Relaxed structures from a DFT study of interstitial Al at the 90° Shockley partial in Si (Fd-3m)

They can include metastable forms and reference structures, such as a clean host or a free molecule. Learned potentials proposed many of the starting structures, and made any amorphous part.

The defect in the dipole's cell (AlSi576, charge -1), relaxed in r2SCAN:
577
Lattice="18.8602 -18.9094 0.0129 21.0645 18.9094 -0.0214 0 0 15.3992" pbc="T T T"
Si 19.644 -16.151 0.017
Si 21.832 -15.348 0.019
Si 15.07 -13.001 0.013
Si 21.739 -12.991 0.014
Si 17.29 -12.209 0.016
Si 23.924 -12.16 0.014
Si 10.562 -9.846 0.015
Si 17.253 -9.847 0.013
Si 23.895 -9.819 0.011
Si 19.475 -9.065 0.013
Si 19.495 -6.71 0.015
Si 26.118 -6.695 0.004
Si 8.265 -5.879 0.009
Si 15.067 -5.895 0.007
Si 21.716 -5.925 0.013
Si 28.333 -5.933 0.025
Si 21.799 -3.576 0.018
Si 28.38 -3.588 0.035
Si 15.165 -3.532 0.008
Si 3.684 -2.757 0.019
Si 17.432 -2.76 0.01
Si 24.019 -2.795 0.012
Si 24.224 -0.455 0.001
Si 17.734 -0.413 0.018
Si 1.089 0.396 0.027
Si 19.964 0.394 0.004
Si 20.27 2.741 0.012
Si 34.017 2.702 0.004
Si 7.345 2.793 0.002
Si 13.752 2.893 0.02
Si 22.514 3.544 0.013
Si 29.311 3.495 0.045
Si 36.226 3.545 0
Si 15.963 3.601 0.011
Si 16.024 5.937 0.011
Si 22.631 5.9 0.008
Si 29.387 5.9 0.021
Si 18.236 6.705 0.006
Si 24.873 6.682 0.008
Si 31.631 6.672 -0.004
Si 24.902 9.048 0.004
Si 11.644 9.066 -0.008
Si 18.255 9.052 0.005
Si 13.851 9.826 0.024
Si 20.463 9.846 -0.001
Si 27.135 9.834 0.013
Si 20.426 12.202 -0.005
Si 27.11 12.209 0
Si 16.024 12.934 -0.013
Si 22.636 12.994 -0.006
Si 22.541 15.352 -0.009
Si 18.109 16.131 -0.014
Si 30.594 -2.851 0.14
Si 3.355 -0.397 0.079
Si 7.635 0.43 0.072
Si 13.826 12.16 0.053
Si 13.353 0.61 0.266
Si 31.177 -0.614 0.639
Si 11.14 0.618 1.258
Si 33.377 -0.605 1.677
Si 11.722 -3.424 1.808
Si 10.585 2.87 1.762
Si 16.325 -16.149 1.938
Si 18.526 -15.347 1.942
Si 18.422 -12.992 1.938
Si 25.027 -12.957 1.925
Si 13.901 -12.251 1.936
Si 20.629 -12.202 1.938
Si 13.893 -9.86 1.929
Si 20.589 -9.848 1.935
Si 27.185 -9.815 1.909
Si 16.128 -9.066 1.94
Si 29.405 -9.092 1.928
Si 9.436 -9.034 1.942
Si 22.797 -9.049 1.937
Si 29.396 -6.771 1.935
Si 16.157 -6.692 1.944
Si 22.814 -6.702 1.936
Si 9.44 -6.633 1.93
Si 18.398 -5.917 1.942
Si 25.028 -5.921 1.929
Si 11.688 -5.821 1.87
Si 18.497 -3.557 1.948
Si 25.101 -3.574 1.93
Si 4.839 -3.533 1.948
Si 33.754 -2.899 1.926
Si 20.736 -2.765 1.943
Si 27.317 -2.804 1.947
Si 14.055 -2.702 1.912
Si 20.978 -0.415 1.949
Si 27.533 -0.449 1.862
Si 23.212 0.403 1.925
Si 37.719 0.402 1.91
Si 23.612 2.735 1.929
Si 4.08 2.762 1.934
Si 16.977 2.751 1.941
Si 32.739 3.397 1.916
Si 19.203 3.541 1.939
Si 25.897 3.498 1.933
Si 6.232 3.61 1.906
Si 12.72 3.73 1.925
Si 32.728 5.811 1.916
Si 19.309 5.896 1.932
Si 26.002 5.874 1.921
Si 12.741 6.038 1.933
Si 14.957 6.737 1.936
Si 21.532 6.695 1.931
Si 8.345 6.772 1.864
Si 28.272 9.041 1.939
Si 14.958 9.065 1.945
Si 21.564 9.055 1.927
Si 17.159 9.843 1.93
Si 23.788 9.846 1.926
Si 17.122 12.185 1.926
Si 23.761 12.211 1.923
Si 19.313 12.986 1.921
Si 25.984 13.011 1.926
Si 19.216 15.336 1.912
Si 21.401 16.141 1.914
Si 21.089 18.501 1.923
Si 31.59 -6.003 2.014
Si 7.063 -2.704 1.957
Si 14.533 -0.376 2.012
Si 4.485 0.415 2
Si 16.748 0.398 1.967
Si 30.39 2.66 2.011
Si 28.254 6.65 1.962
Si 31.573 -3.676 2.079
Si 6.798 -0.337 2.108
Si 29.783 0.337 2.28
Si 11.241 -0.341 3.466
Si 34.28 0.345 3.679
Si 9.474 3.687 3.697
Si 26.085 -9.067 3.842
Si 12.776 -9.03 3.846
Si 12.791 -6.633 3.825
Si 10.663 -2.647 3.755
Si 24.273 -0.414 3.828
Si 36.585 -0.417 3.784
Si 1.109 0.404 3.844
Si 26.485 0.39 3.775
Si 33.986 2.707 3.821
Si 13.694 2.782 3.832
Si 36.211 3.532 3.831
Si 9.454 6.012 3.767
Si 31.612 6.639 3.849
Si 24.884 6.684 3.844
Si 24.918 9.058 3.844
Si 20.418 12.192 3.847
Si 27.151 12.256 3.847
Si 22.625 12.984 3.845
Si 22.524 15.341 3.839
Si 18.112 16.144 3.835
Si 19.65 -16.147 3.867
Si 21.836 -15.343 3.87
Si 15.065 -13.011 3.857
Si 21.735 -12.993 3.863
Si 17.288 -12.217 3.861
Si 23.928 -12.193 3.86
Si 10.551 -9.867 3.861
Si 17.257 -9.853 3.86
Si 23.886 -9.851 3.858
Si 19.481 -9.066 3.86
Si 19.508 -6.708 3.86
Si 26.081 -6.739 3.853
Si 28.296 -6.031 3.853
Si 15.048 -5.873 3.866
Si 21.73 -5.912 3.86
Si 8.326 -5.801 3.864
Si 28.31 -3.722 3.86
Si 21.828 -3.56 3.858
Si 34.821 -3.616 3.878
Si 15.121 -3.498 3.875
Si 8.316 -3.387 3.855
Si 3.66 -2.766 3.863
Si 24.049 -2.764 3.853
Si 17.408 -2.748 3.874
Si 3.341 -0.405 3.869
Si 17.704 -0.399 3.938
Si 13.437 0.425 3.905
Si 19.957 0.394 3.902
Si 20.274 2.741 3.864
Si 26.989 2.708 3.877
Si 7.301 2.896 3.858
Si 22.522 3.541 3.854
Si 15.913 3.55 3.861
Si 29.365 5.824 3.904
Si 16.002 5.903 3.86
Si 22.638 5.903 3.852
Si 18.219 6.684 3.855
Si 11.647 6.776 3.854
Si 18.244 9.034 3.851
Si 11.639 9.096 3.861
Si 13.858 9.819 3.875
Si 20.453 9.835 3.852
Si 27.155 9.866 3.855
Si 13.839 12.143 3.903
Si 16.022 12.952 3.86
Si 30.449 -2.866 4.009
Si 29.32 3.428 3.969
Si 7.711 0.606 4.124
Si 29.881 -0.622 4.529
Si 9.914 0.61 5.126
Si 27.672 -0.606 5.521
Si 10.452 2.855 5.63
Si 11.711 -3.436 5.741
Si 33.421 -0.431 5.696
Si 37.71 0.396 5.704
Si 8.359 6.752 5.717
Si 21.113 18.509 5.743
Si 16.302 -16.156 5.783
Si 18.51 -15.357 5.79
Si 18.414 -12.999 5.79
Si 25.026 -12.942 5.798
Si 13.939 -12.208 5.782
Si 20.623 -12.209 5.79
Si 20.584 -9.854 5.788
Si 13.912 -9.833 5.77
Si 27.192 -9.824 5.763
Si 16.146 -9.052 5.783
Si 22.791 -9.059 5.783
Si 29.397 -9.057 5.795
Si 9.433 -9.045 5.787
Si 16.174 -6.686 5.78
Si 22.807 -6.714 5.786
Si 29.388 -6.733 5.802
Si 9.437 -6.646 5.785
Si 31.596 -5.997 5.835
Si 18.415 -5.911 5.785
Si 25.017 -5.939 5.779
Si 11.681 -5.832 5.764
Si 18.522 -3.554 5.785
Si 25.072 -3.603 5.782
Si 4.823 -3.55 5.78
Si 27.282 -2.889 5.77
Si 20.768 -2.756 5.786
Si 33.7 -2.795 5.774
Si 7.032 -2.707 5.771
Si 14.015 -2.698 5.823
Si 21.061 -0.41 5.798
Si 4.325 0.409 5.82
Si 23.298 0.401 5.783
Si 16.963 2.746 5.791
Si 23.607 2.748 5.783
Si 4.084 2.773 5.783
Si 19.197 3.536 5.785
Si 25.877 3.53 5.783
Si 32.856 3.509 5.778
Si 6.241 3.632 5.802
Si 12.666 3.586 5.758
Si 12.708 5.932 5.765
Si 19.306 5.894 5.78
Si 25.983 5.894 5.778
Si 32.783 5.883 5.77
Si 14.923 6.694 5.785
Si 21.534 6.687 5.777
Si 28.236 6.665 5.802
Si 14.941 9.034 5.796
Si 21.564 9.047 5.775
Si 28.266 9.051 5.783
Si 17.15 9.812 5.776
Si 23.788 9.834 5.771
Si 17.124 12.154 5.77
Si 23.757 12.199 5.767
Si 19.309 12.985 5.769
Si 25.977 12.996 5.77
Si 19.22 15.342 5.762
Si 21.408 16.145 5.765
Si 31.569 -3.673 5.882
Si 6.533 -0.372 5.883
Si 16.582 0.406 5.86
Si 30.633 2.68 5.877
Si 14.263 -0.337 5.955
Si 31.235 0.371 6.138
Si 9.819 -0.37 7.311
Si 10.412 -2.679 7.598
Si 26.762 0.339 7.555
Si 34.518 0.37 7.591
Si 9.47 3.68 7.59
Si 9.445 6.003 7.644
Si 19.646 -16.149 7.716
Si 21.833 -15.347 7.719
Si 15.071 -12.997 7.712
Si 21.741 -12.99 7.714
Si 17.292 -12.204 7.716
Si 23.925 -12.159 7.714
Si 10.551 -9.863 7.715
Si 17.259 -9.84 7.713
Si 23.897 -9.817 7.711
Si 12.784 -9.052 7.697
Si 19.483 -9.055 7.713
Si 26.104 -9.032 7.688
Si 12.813 -6.668 7.676
Si 19.511 -6.695 7.715
Si 26.119 -6.691 7.704
Si 8.263 -5.882 7.709
Si 15.066 -5.899 7.708
Si 21.737 -5.903 7.713
Si 28.331 -5.92 7.724
Si 28.373 -3.573 7.733
Si 34.808 -3.635 7.675
Si 8.189 -3.508 7.699
Si 15.167 -3.534 7.708
Si 21.84 -3.546 7.715
Si 3.685 -2.756 7.718
Si 17.437 -2.759 7.71
Si 24.073 -2.751 7.708
Si 17.745 -0.411 7.72
Si 24.445 -0.411 7.653
Si 36.728 -0.412 7.656
Si 1.094 0.398 7.727
Si 19.986 0.394 7.705
Si 20.273 2.743 7.711
Si 27.026 2.696 7.67
Si 34.015 2.705 7.706
Si 7.345 2.793 7.702
Si 13.75 2.894 7.72
Si 29.331 3.438 7.74
Si 22.52 3.54 7.711
Si 36.225 3.548 7.699
Si 15.961 3.603 7.711
Si 29.367 5.834 7.716
Si 16.023 5.939 7.711
Si 22.63 5.899 7.706
Si 31.611 6.647 7.695
Si 11.649 6.746 7.685
Si 18.236 6.706 7.705
Si 24.872 6.679 7.706
Si 24.901 9.046 7.702
Si 11.641 9.071 7.693
Si 18.255 9.052 7.704
Si 13.851 9.824 7.72
Si 20.463 9.846 7.699
Si 27.136 9.828 7.712
Si 13.826 12.155 7.747
Si 20.427 12.202 7.694
Si 27.109 12.204 7.7
Si 16.021 12.939 7.684
Si 22.636 12.993 7.694
Si 22.542 15.352 7.69
Si 18.106 16.132 7.682
Si 30.592 -2.853 7.843
Si 3.357 -0.397 7.78
Si 7.634 0.43 7.772
Si 13.347 0.612 7.966
Si 31.141 -0.607 8.315
Si 11.137 0.62 8.959
Si 33.337 -0.609 9.346
Si 11.721 -3.426 9.507
Si 10.583 2.871 9.462
Si 16.328 -16.147 9.636
Si 18.528 -15.345 9.641
Si 18.424 -12.989 9.637
Si 25.027 -12.956 9.625
Si 13.898 -12.254 9.636
Si 20.631 -12.197 9.637
Si 13.892 -9.862 9.629
Si 20.595 -9.842 9.635
Si 27.184 -9.812 9.611
Si 16.13 -9.064 9.64
Si 29.401 -9.084 9.63
Si 9.433 -9.04 9.641
Si 22.803 -9.039 9.637
Si 29.39 -6.761 9.638
Si 16.163 -6.689 9.643
Si 22.827 -6.689 9.637
Si 9.437 -6.637 9.63
Si 18.408 -5.909 9.641
Si 25.041 -5.901 9.631
Si 11.686 -5.824 9.57
Si 4.838 -3.533 9.647
Si 18.513 -3.547 9.646
Si 25.131 -3.549 9.636
Si 33.749 -2.898 9.617
Si 20.762 -2.753 9.639
Si 14.054 -2.703 9.61
Si 21.053 -0.404 9.628
Si 27.614 -0.414 9.606
Si 23.327 0.39 9.588
Si 37.72 0.403 9.603
Si 23.629 2.738 9.627
Si 4.081 2.762 9.634
Si 16.977 2.752 9.64
Si 32.733 3.389 9.623
Si 19.205 3.542 9.637
Si 25.917 3.497 9.618
Si 6.232 3.611 9.606
Si 12.719 3.731 9.625
Si 32.724 5.804 9.616
Si 19.309 5.896 9.631
Si 25.996 5.87 9.623
Si 12.74 6.039 9.632
Si 14.957 6.739 9.636
Si 21.534 6.693 9.631
Si 8.344 6.774 9.565
Si 28.272 9.029 9.637
Si 14.957 9.067 9.644
Si 21.564 9.053 9.627
Si 17.159 9.843 9.627
Si 23.789 9.844 9.626
Si 17.121 12.185 9.621
Si 23.761 12.209 9.622
Si 19.313 12.986 9.619
Si 25.984 13.01 9.624
Si 19.215 15.337 9.608
Si 21.401 16.142 9.611
Si 21.09 18.501 9.62
Si 31.592 -6.019 9.709
Si 27.348 -2.77 9.664
Si 7.062 -2.704 9.656
Si 14.532 -0.376 9.709
Si 4.486 0.416 9.7
Si 16.747 0.399 9.662
Si 30.386 2.652 9.724
Si 28.256 6.63 9.658
Si 31.579 -3.699 9.766
Si 6.798 -0.337 9.808
Si 29.831 0.345 9.972
Si 11.24 -0.341 11.165
Si 34.271 0.337 11.352
Si 9.473 3.688 11.397
Si 26.087 -9.059 11.543
Si 12.776 -9.03 11.546
Si 12.791 -6.633 11.525
Si 10.662 -2.647 11.454
Si 36.58 -0.416 11.472
Si 1.107 0.404 11.543
Si 26.532 0.387 11.52
Si 33.988 2.7 11.517
Si 13.695 2.783 11.53
Si 36.213 3.529 11.531
Si 9.454 6.012 11.466
Si 31.612 6.64 11.55
Si 24.886 6.682 11.548
Si 18.244 9.034 11.549
Si 24.918 9.058 11.547
Si 20.418 12.192 11.545
Si 27.151 12.255 11.544
Si 22.625 12.984 11.544
Si 22.523 15.341 11.537
Si 18.113 16.144 11.531
Si 19.651 -16.147 11.566
Si 21.837 -15.341 11.569
Si 15.065 -13.014 11.555
Si 21.737 -12.991 11.563
Si 17.288 -12.217 11.56
Si 23.928 -12.19 11.559
Si 10.551 -9.867 11.561
Si 17.259 -9.852 11.559
Si 23.889 -9.846 11.558
Si 19.483 -9.063 11.56
Si 19.513 -6.704 11.561
Si 26.086 -6.728 11.558
Si 28.298 -6.013 11.562
Si 15.049 -5.873 11.565
Si 21.736 -5.905 11.561
Si 8.326 -5.801 11.563
Si 28.325 -3.698 11.577
Si 21.839 -3.552 11.561
Si 34.825 -3.621 11.563
Si 15.122 -3.497 11.571
Si 8.315 -3.387 11.554
Si 3.659 -2.766 11.562
Si 24.065 -2.755 11.559
Si 17.411 -2.748 11.569
Si 3.34 -0.405 11.569
Si 17.715 -0.4 11.623
Si 24.31 -0.407 11.553
Si 13.437 0.425 11.602
Si 19.977 0.392 11.573
Si 20.28 2.741 11.56
Si 26.99 2.713 11.58
Si 7.3 2.895 11.558
Si 22.53 3.536 11.553
Si 15.913 3.551 11.56
Si 29.366 5.826 11.615
Si 16.002 5.904 11.56
Si 22.64 5.899 11.553
Si 18.219 6.684 11.554
Si 11.647 6.776 11.553
Si 11.639 9.097 11.559
Si 13.859 9.817 11.577
Si 20.453 9.835 11.551
Si 27.155 9.865 11.552
Si 13.84 12.14 11.604
Si 16.023 12.948 11.555
Si 30.481 -2.875 11.695
Si 29.318 3.429 11.674
Si 7.711 0.605 11.824
Si 29.954 -0.623 12.152
Si 9.914 0.61 12.826
Si 27.725 -0.556 13.301
Si 10.453 2.855 13.329
Si 11.713 -3.433 13.439
Si 33.47 -0.46 13.387
Si 37.702 0.393 13.4
Si 8.359 6.752 13.416
Si 21.108 18.508 13.44
Si 16.303 -16.157 13.482
Si 18.511 -15.358 13.489
Si 18.414 -12.999 13.489
Si 25.025 -12.942 13.497
Si 13.94 -12.212 13.481
Si 20.623 -12.207 13.489
Si 20.585 -9.852 13.488
Si 13.91 -9.835 13.47
Si 27.193 -9.824 13.461
Si 16.143 -9.055 13.481
Si 22.793 -9.055 13.482
Si 29.399 -9.06 13.494
Si 9.434 -9.041 13.487
Si 16.17 -6.689 13.479
Si 22.81 -6.707 13.488
Si 29.392 -6.737 13.501
Si 9.438 -6.642 13.484
Si 31.599 -5.999 13.539
Si 18.41 -5.916 13.483
Si 25.022 -5.923 13.484
Si 11.682 -5.829 13.463
Si 4.823 -3.55 13.478
Si 18.513 -3.559 13.482
Si 25.087 -3.582 13.492
Si 27.303 -2.851 13.495
Si 20.755 -2.763 13.483
Si 33.718 -2.818 13.473
Si 7.032 -2.707 13.47
Si 14.017 -2.696 13.521
Si 21.03 -0.415 13.489
Si 4.324 0.409 13.52
Si 16.588 0.405 13.549
Si 23.248 0.403 13.467
Si 16.965 2.745 13.488
Si 23.6 2.742 13.492
Si 4.083 2.773 13.482
Si 19.2 3.535 13.482
Si 25.866 3.531 13.478
Si 32.861 3.504 13.476
Si 6.24 3.632 13.501
Si 12.667 3.585 13.457
Si 12.709 5.931 13.464
Si 19.307 5.893 13.479
Si 25.988 5.896 13.485
Si 32.784 5.882 13.47
Si 14.923 6.694 13.486
Si 21.534 6.686 13.477
Si 28.236 6.682 13.503
Si 14.941 9.035 13.498
Si 21.563 9.046 13.474
Si 28.264 9.061 13.483
Si 17.15 9.812 13.476
Si 23.788 9.834 13.472
Si 17.124 12.154 13.469
Si 23.756 12.199 13.466
Si 19.309 12.985 13.468
Si 25.977 12.995 13.468
Si 19.219 15.342 13.461
Si 21.407 16.145 13.464
Si 31.581 -3.676 13.579
Si 6.533 -0.372 13.582
Si 14.268 -0.336 13.648
Si 30.623 2.682 13.587
Si 31.287 0.354 13.811
Si 9.82 -0.369 15.011
Al 28.988 0.778 15.155
Si 10.414 -2.678 15.297
Si 26.454 0.318 15.278
Si 34.524 0.368 15.294
Si 9.471 3.679 15.289
Si 9.446 6.002 15.343
Si 12.791 -9.041 15.396
Si 26.103 -9.035 15.387
Si 12.817 -6.661 15.375
Si 34.815 -3.641 15.382
Si 8.191 -3.506 15.398
Si 36.733 -0.413 15.36
Si 26.986 2.695 15.38
Si 11.651 6.743 15.384
